Relaxed structures: I4/mmm MoSi2(110) on C2/c BiO2(111)

6 cells of MoSi2(110) on 2 of BiO2(111), with [3-3-1] along [01-1]; the film is strained by +0.3% and −4.6% in the plane and +0.7% along its normal. The learned potential PET-MAD placed the film on the substrate, for up to three pairs of terminations. DFT then relaxed up to 6 Å on each side of the interface, with the rest of the substrate held and the rest of the film rigid, and the same atoms of each slab alone.

The interface (48 Bi, 36 Mo, 96 O and 72 Si atoms), relaxed in r2SCAN+rVV10:
252
Lattice="-0.3622 7.5821 0 -13.393 0 0 0 0 46.08" pbc="T T F"
O -12.401 4.728 6.731
O -5.705 4.728 6.731
O -9.027 3.745 6.924
O -2.331 3.745 6.924
O -13.049 1.889 7.173
O -6.353 1.889 7.173
O -8.824 0.092 7.516
O -2.128 0.092 7.516
Bi -7.164 3.757 7.803
Bi -0.468 3.757 7.803
O -11.895 7.317 7.755
O -5.198 7.317 7.755
Bi -10.135 1.812 7.922
Bi -3.438 1.812 7.922
Bi -10.836 5.417 8.014
Bi -4.139 5.417 8.014
Bi -6.846 0.064 8.072
Bi -0.15 0.064 8.072
O -7.606 5.639 8.786
O -0.909 5.639 8.786
O -8.288 2.527 9.108
O -1.591 2.527 9.108
O -11.911 3.647 9.156
O -5.215 3.647 9.156
O -13.351 0.521 10.067
O -6.654 0.521 10.067
O -10.201 1.213 10.07
O -3.505 1.213 10.07
O -11.394 5.986 10.395
O -4.698 5.986 10.395
Bi -8.393 2.181 11.223
Bi -1.696 2.181 11.223
O -9.719 3.929 11.171
O -3.022 3.929 11.171
Bi -11.584 0.25 11.277
Bi -4.888 0.25 11.277
Bi -11.792 4.028 11.25
Bi -5.096 4.028 11.25
O -7.168 4.139 11.287
O -0.471 4.139 11.287
Bi -8.482 5.876 11.295
Bi -1.786 5.876 11.295
O -12.218 2.095 12.053
O -5.521 2.095 12.053
O -13.37 6.814 12.391
O -6.673 6.814 12.391
O -9.886 0.025 12.538
O -3.19 0.025 12.538
O -11.66 4.617 13.282
O -4.964 4.617 13.282
O -8.539 5.412 13.429
O -1.842 5.412 13.429
O -9.329 2.547 13.767
O -2.632 2.547 13.767
O -7.7 0.49 14.525
O -1.003 0.49 14.525
Bi -13.425 6.344 14.522
Bi -6.728 6.344 14.522
Bi -9.777 0.61 14.568
Bi -3.081 0.61 14.568
O -11.855 0.73 14.611
O -5.158 0.73 14.611
Bi -13.188 2.458 14.614
Bi -6.492 2.458 14.614
Bi -9.958 4.401 14.568
Bi -3.262 4.401 14.568
O -10.588 6.254 15.368
O -3.891 6.254 15.368
O -11.378 3.39 15.706
O -4.681 3.39 15.706
O -8.256 4.184 15.854
O -1.56 4.184 15.854
O -9.668 1.194 16.597
O -2.972 1.194 16.597
O -13.243 1.988 16.745
O -6.547 1.988 16.745
O -7.699 6.706 17.082
O -1.002 6.706 17.082
Bi -11.433 2.92 17.837
Bi -4.736 2.92 17.837
O -12.766 4.648 17.84
O -6.07 4.648 17.84
Bi -7.966 0.977 17.883
Bi -1.27 0.977 17.883
Bi -8.147 4.768 17.883
Bi -1.451 4.768 17.883
O -10.225 4.888 17.926
O -3.528 4.888 17.926
Bi -11.559 6.616 17.929
Bi -4.862 6.616 17.929
O -8.596 2.83 18.683
O -1.899 2.83 18.683
O -9.748 7.548 19.021
O -3.051 7.548 19.021
O -12.961 0.76 19.169
O -6.264 0.76 19.169
O -8.038 5.352 19.912
O -1.342 5.352 19.912
O -11.613 6.146 20.06
O -4.917 6.146 20.06
O -12.403 3.282 20.397
O -5.707 3.282 20.397
Bi -9.579 6.735 20.933
Bi -2.986 6.782 21.013
Bi -2.785 3.057 21.133
Bi -12.899 1.343 21.176
O -8.279 1.293 21.159
Bi -6.243 1.461 21.18
O -1.66 1.272 21.254
Bi -12.958 5.059 21.39
Bi -6.186 5.095 21.434
O -4.187 1.138 21.732
Bi -9.575 3.006 21.763
O -10.693 1.231 22.088
O -4.063 4.82 22.291
O -6.771 7.275 22.319
O -1.149 3.723 22.471
O -11.29 4.149 22.846
O -6.204 2.587 23.116
O -8.424 5.032 23.606
O -9.093 2.481 23.798
Bi -4.321 0.942 23.928
O -13.417 1.231 23.935
O -3.05 2.569 23.893
O -3.142 7.014 23.946
O -12.349 6.517 23.965
O -9.792 7.089 24.015
Bi -10.796 1.106 24.263
Bi -3.913 4.994 24.371
O -5.962 5.391 24.359
Bi -7.629 6.909 24.371
Bi -1.063 2.958 24.465
Bi -10.724 5.192 24.57
Bi -7.329 3.497 24.702
Bi -0.774 7.042 25.047
O -1.694 1.193 26.202
O -7.937 5.614 26.276
O -2.09 4.998 26.469
O -10.905 2.842 26.564
O -12.87 4.574 26.648
O -12.469 7.472 26.64
O -5.388 3.596 26.686
O -4.358 0.698 26.813
O -8.893 0.422 27.03
Si -2.719 0.569 27.359
Si -12.137 3.258 27.583
Si -1.01 4.411 27.558
Si -5.391 4.56 28.037
Si -12.01 0.776 28.097
Mo -7.705 5.712 28.08
Si -7.496 0.737 28.174
Si -5.347 7.113 28.153
Mo -5.343 2.033 28.261
Mo -0.858 2.01 28.297
Mo -9.776 2.091 28.287
Mo -3.191 5.76 28.277
Mo -12.186 5.857 28.254
Si -10.096 7.139 28.317
Si -7.568 3.193 28.419
Si -3.094 3.19 28.44
Si -9.966 4.593 28.455
Si -1.109 7.024 28.525
Si -13.245 5.146 30.433
Mo -8.538 0.103 30.476
Mo -4.107 0.086 30.526
Si -10.849 1.422 30.467
Si -6.362 1.365 30.486
Si -1.916 1.374 30.483
Si -4.246 2.602 30.496
Si -13.15 2.658 30.472
Si -8.705 2.651 30.54
Mo -6.512 3.917 30.545
Si -4.314 5.142 30.473
Si -11.11 6.438 30.548
Si -6.624 6.42 30.471
Si -2.214 6.411 30.546
Mo -12.993 0.11 30.554
Mo -10.97 3.929 30.579
Mo -2.043 3.889 30.583
Si -8.771 5.169 30.56
Si -11.937 0.75 32.811
Si -7.469 0.743 32.796
Si -3.012 0.74 32.793
Mo -9.753 1.998 32.8
Mo -5.298 2.001 32.8
Mo -0.824 1.997 32.798
Si -12.05 3.27 32.805
Si -7.572 3.269 32.793
Si -3.11 3.262 32.771
Si -9.893 4.535 32.795
Si -5.421 4.536 32.804
Si -0.952 4.529 32.803
Mo -12.174 5.804 32.808
Mo -7.71 5.804 32.81
Mo -3.246 5.793 32.813
Si -9.985 7.06 32.797
Si -5.521 7.054 32.756
Si -1.058 7.055 32.788
Mo -13.015 0.109 35.074
Mo -8.55 0.109 35.074
Mo -4.086 0.109 35.074
Si -10.832 1.37 35.074
Si -6.368 1.37 35.074
Si -1.904 1.37 35.074
Si -13.145 2.639 35.075
Si -8.681 2.639 35.075
Si -4.216 2.639 35.075
Mo -10.964 3.9 35.074
Mo -6.499 3.9 35.074
Mo -2.035 3.9 35.074
Si -13.246 5.161 35.074
Si -8.781 5.161 35.074
Si -4.317 5.161 35.074
Si -11.094 6.43 35.075
Si -6.629 6.43 35.075
Si -2.165 6.43 35.075
Mo -9.757 2.003 37.32
Mo -5.292 2.003 37.32
Mo -0.828 2.003 37.32
Mo -12.17 5.794 37.32
Mo -7.705 5.794 37.32
Mo -3.241 5.794 37.32
Si -11.935 0.742 37.356
Si -7.47 0.742 37.356
Si -3.006 0.742 37.356
Si -12.042 3.263 37.359
Si -7.578 3.263 37.359
Si -3.114 3.263 37.359
Si -9.884 4.533 37.356
Si -5.419 4.533 37.356
Si -0.955 4.533 37.356
Si -9.991 7.054 37.359
Si -5.527 7.054 37.359
Si -1.062 7.054 37.359
Mo -13.013 0.106 39.529
Mo -8.549 0.106 39.529
Mo -4.085 0.106 39.529
Mo -10.962 3.897 39.529
Mo -6.498 3.897 39.529
Mo -2.033 3.897 39.529
Si -10.804 1.368 39.619
Si -6.34 1.368 39.619
Si -1.876 1.368 39.619
Si -13.174 2.637 39.623
Si -8.71 2.637 39.623
Si -4.246 2.637 39.623
Si -13.217 5.159 39.619
Si -8.753 5.159 39.619
Si -4.289 5.159 39.619
Si -11.123 6.428 39.623
Si -6.659 6.428 39.623
Si -2.195 6.428 39.623

The strained slab of I4/mmm MoSi2(110) alone (36 Mo and 72 Si atoms), relaxed in r2SCAN+rVV10:
108
Lattice="-0.3622 7.5821 0 -13.393 0 0 0 0 25.6" pbc="T T F"
Si -11.895 0.711 7.099
Si -7.431 0.711 7.099
Si -2.966 0.711 7.099
Si -11.934 3.248 7.099
Si -7.469 3.248 7.099
Si -3.005 3.247 7.099
Si -9.844 4.502 7.099
Si -5.38 4.502 7.099
Si -0.915 4.502 7.099
Si -9.883 7.039 7.099
Si -5.418 7.039 7.099
Si -0.954 7.039 7.099
Mo -9.682 1.98 7.172
Mo -5.218 1.979 7.172
Mo -0.753 1.979 7.172
Mo -12.095 5.77 7.172
Mo -7.631 5.771 7.172
Mo -3.167 5.77 7.172
Mo -12.94 0.084 9.396
Mo -8.476 0.084 9.396
Mo -4.011 0.084 9.396
Si -10.752 1.348 9.356
Si -6.288 1.348 9.356
Si -1.823 1.348 9.356
Si -13.077 2.611 9.356
Si -8.612 2.611 9.356
Si -4.148 2.611 9.356
Mo -10.889 3.875 9.396
Mo -6.424 3.875 9.396
Mo -1.96 3.875 9.396
Si -13.165 5.139 9.356
Si -8.701 5.139 9.356
Si -4.237 5.139 9.356
Si -11.025 6.402 9.356
Si -6.561 6.402 9.356
Si -2.097 6.402 9.356
Si -11.863 0.719 11.655
Si -7.398 0.719 11.655
Si -2.934 0.719 11.655
Mo -9.682 1.98 11.655
Mo -5.218 1.98 11.655
Mo -0.754 1.98 11.655
Si -11.967 3.241 11.655
Si -7.502 3.241 11.655
Si -3.038 3.241 11.655
Si -9.811 4.51 11.655
Si -5.347 4.51 11.655
Si -0.883 4.51 11.655
Mo -12.096 5.771 11.655
Mo -7.631 5.771 11.655
Mo -3.167 5.771 11.655
Si -9.916 7.032 11.655
Si -5.451 7.032 11.655
Si -0.987 7.032 11.655
Mo -12.941 0.085 13.93
Mo -8.476 0.085 13.93
Mo -4.012 0.085 13.93
Si -10.758 1.346 13.931
Si -6.294 1.346 13.931
Si -1.83 1.346 13.931
Si -13.071 2.615 13.931
Si -8.606 2.615 13.931
Si -4.142 2.615 13.931
Mo -10.89 3.876 13.93
Mo -6.425 3.876 13.93
Mo -1.961 3.876 13.93
Si -13.172 5.137 13.931
Si -8.707 5.137 13.931
Si -4.243 5.137 13.931
Si -11.02 6.406 13.931
Si -6.555 6.406 13.931
Si -2.091 6.406 13.931
Si -11.861 0.719 16.212
Si -7.396 0.719 16.212
Si -2.932 0.719 16.212
Mo -9.682 1.979 16.176
Mo -5.218 1.979 16.176
Mo -0.754 1.979 16.176
Si -11.968 3.24 16.215
Si -7.504 3.24 16.215
Si -3.039 3.24 16.215
Si -9.81 4.51 16.212
Si -5.345 4.51 16.212
Si -0.881 4.51 16.212
Mo -12.096 5.77 16.176
Mo -7.631 5.77 16.176
Mo -3.167 5.77 16.176
Si -9.917 7.03 16.215
Si -5.453 7.03 16.215
Si -0.988 7.03 16.215
Mo -12.939 0.082 18.385
Mo -8.475 0.082 18.385
Mo -4.01 0.082 18.385
Mo -10.888 3.873 18.385
Mo -6.424 3.873 18.385
Mo -1.959 3.873 18.385
Si -10.73 1.345 18.475
Si -6.266 1.345 18.475
Si -1.802 1.345 18.475
Si -13.1 2.614 18.479
Si -8.636 2.614 18.479
Si -4.172 2.614 18.479
Si -13.143 5.136 18.475
Si -8.679 5.136 18.475
Si -4.215 5.136 18.475
Si -11.049 6.404 18.479
Si -6.585 6.404 18.479
Si -2.12 6.404 18.479
